Relaxed structures: I41md TaP(001) on Cmcm Gd3NbO7(010)

5 cells of TaP(001) on 1 of Gd3NbO7(010), with [120] along [100]; the film is strained by +1.3% and +0.1% in the plane and −0.5% along its normal. The learned potential PET-MAD placed the film on the substrate, for up to three pairs of terminations. DFT then relaxed up to 6 Å on each side of the interface, with the rest of the substrate held and the rest of the film rigid, and the same atoms of each slab alone.

The interface (24 Gd, 8 Nb, 56 O, 25 P and 25 Ta atoms), relaxed in r2SCAN+rVV10:
138
Lattice="7.4295 0 0 0 7.5122 0 0 0 50.4" pbc="T T F"
O 7.335 5.635 7.025
Gd 1.547 5.61 8.285
Gd 5.756 5.65 8.353
O 3.644 5.625 9.053
O 1.539 0.115 9.284
O 1.534 3.604 9.303
O 5.805 3.636 9.34
O 5.791 0.143 9.383
O 7.403 5.635 9.932
Nb 7.361 0.064 10.479
Nb 7.415 3.691 10.467
Gd 3.731 3.886 10.601
Gd 3.456 7.41 10.557
O 7.427 1.883 11.242
O 3.72 1.876 11.652
O 1.549 7.329 11.842
O 1.428 4.003 11.873
O 5.974 3.968 11.895
O 3.734 5.658 11.91
O 6.204 7.237 11.989
Gd 1.722 1.889 12.947
Gd 5.713 1.872 12.946
Gd 5.481 5.612 13.329
Gd 1.943 5.657 13.301
O 0 1.878 14.321
O 0 5.634 14.389
O 2.255 0.239 14.45
O 5.174 0.239 14.45
O 2.255 3.517 14.45
O 5.174 3.517 14.45
O 3.715 5.634 15.057
Gd 0 0 15.754
Nb 3.715 0 15.754
Gd 0 3.756 15.754
Nb 3.715 3.756 15.754
O 3.715 1.878 16.452
O 0 1.878 17.12
O 2.255 3.995 17.059
O 5.174 3.995 17.059
O 2.255 7.274 17.059
O 5.174 7.274 17.059
O 0 5.634 17.188
Gd 1.99 1.878 18.199
Gd 5.439 1.878 18.199
Gd 1.725 5.634 18.581
Gd 5.705 5.634 18.581
O 3.715 1.878 19.593
O 1.46 0.239 19.721
O 5.97 0.239 19.721
O 1.46 3.517 19.721
O 5.97 3.517 19.721
O 3.715 5.634 19.66
O 0 5.634 20.328
Nb 0 0 21.026
Gd 3.715 0 21.026
Nb 0 3.756 21.026
Gd 3.715 3.756 21.026
O 0 1.878 21.724
O 1.46 3.995 22.33
O 5.97 3.995 22.33
O 1.46 7.274 22.33
O 5.97 7.274 22.33
O 3.715 1.878 22.392
O 3.715 5.634 22.459
Gd 1.767 1.898 23.464
Gd 5.666 1.859 23.452
Gd 5.423 5.61 23.876
Gd 2.009 5.658 23.879
O 7.425 1.895 24.85
O 5.018 3.474 24.922
O 5.228 0.199 24.969
O 2.363 0.278 24.968
O 2.208 3.562 24.974
O 0.001 5.632 25.091
O 3.721 5.638 25.644
Gd 7.231 0.112 26.168
Gd 0.217 3.658 26.197
Nb 3.752 3.795 26.396
Nb 3.694 7.469 26.414
O 3.724 1.88 27.015
O 2.134 3.844 27.549
O 5.279 3.946 27.543
O 5.321 7.429 27.545
O 0.022 1.87 27.592
O 2.22 7.309 27.604
Gd 1.956 1.819 28.597
Gd 5.508 1.944 28.581
O 3.74 1.918 30.063
Ta 4.481 0.556 31.499
Ta 0.026 1.919 31.529
Ta 3.004 3.278 31.494
Ta 6.021 4.927 31.637
Ta 1.472 6.415 31.639
P 3.746 5.672 32.235
P 0.809 4.133 32.344
P 6.679 7.213 32.343
P 2.21 1.127 32.435
P 5.274 2.709 32.436
Ta 0.766 0.4 34.295
Ta 3.744 1.917 34.297
Ta 6.722 3.434 34.295
Ta 2.265 4.927 34.258
Ta 5.225 6.419 34.258
P 5.969 1.161 35.224
P 1.519 2.672 35.225
P 4.481 4.178 35.222
P 0.03 5.673 35.222
P 3.008 7.168 35.222
Ta 2.259 1.166 37.102
Ta 5.231 2.668 37.102
Ta 0.773 4.171 37.102
Ta 3.745 5.673 37.102
Ta 6.716 7.176 37.102
P 4.488 0.413 38.035
P 0.031 1.916 38.035
P 3.003 3.418 38.035
P 5.974 4.921 38.035
P 1.517 6.423 38.035
Ta 5.978 1.159 39.908
Ta 1.521 2.662 39.908
Ta 4.492 4.164 39.908
Ta 0.035 5.667 39.908
Ta 3.007 7.169 39.908
P 0.779 0.409 40.861
P 3.75 1.911 40.861
P 6.722 3.414 40.861
P 2.264 4.916 40.861
P 5.236 6.418 40.861
Ta 4.495 0.407 42.796
Ta 0.037 1.91 42.796
Ta 3.009 3.412 42.796
Ta 5.981 4.915 42.796
Ta 1.523 6.417 42.796
P 2.264 1.158 43.695
P 5.235 2.66 43.695
P 0.778 4.163 43.695
P 3.749 5.665 43.695
P 6.721 7.167 43.695

The strained slab of I41md TaP(001) alone (25 P and 25 Ta atoms), relaxed in r2SCAN+rVV10:
50
Lattice="7.4295 0 0 0 7.5122 0 0 0 25.6" pbc="T T F"
Ta 4.504 0.405 6.694
Ta 0.048 1.907 6.696
Ta 3.018 3.409 6.698
Ta 5.99 4.913 6.697
Ta 1.531 6.415 6.695
P 2.276 1.155 7.449
P 5.248 2.658 7.446
P 0.789 4.161 7.447
P 3.76 5.664 7.447
P 6.733 7.166 7.448
Ta 0.79 0.405 9.377
Ta 3.762 1.907 9.377
Ta 6.733 3.409 9.376
Ta 2.276 4.912 9.376
Ta 5.247 6.414 9.377
P 5.99 1.156 10.316
P 1.533 2.658 10.316
P 4.505 4.161 10.316
P 0.047 5.663 10.316
P 3.019 7.165 10.316
Ta 2.276 1.156 12.196
Ta 5.247 2.658 12.196
Ta 0.79 4.161 12.196
Ta 3.761 5.663 12.196
Ta 6.733 7.166 12.196
P 4.505 0.404 13.13
P 0.048 1.906 13.13
P 3.019 3.409 13.13
P 5.991 4.911 13.13
P 1.534 6.414 13.13
Ta 5.995 1.15 15.003
Ta 1.538 2.652 15.003
Ta 4.509 4.155 15.003
Ta 0.052 5.657 15.003
Ta 3.023 7.16 15.003
P 0.795 0.399 15.956
P 3.767 1.901 15.956
P 6.739 3.404 15.956
P 2.281 4.906 15.956
P 5.253 6.409 15.956
Ta 4.512 0.398 17.89
Ta 0.054 1.9 17.89
Ta 3.026 3.402 17.89
Ta 5.997 4.905 17.89
Ta 1.54 6.407 17.89
P 2.28 1.148 18.789
P 5.252 2.651 18.789
P 0.794 4.153 18.789
P 3.766 5.655 18.789
P 6.738 7.158 18.789
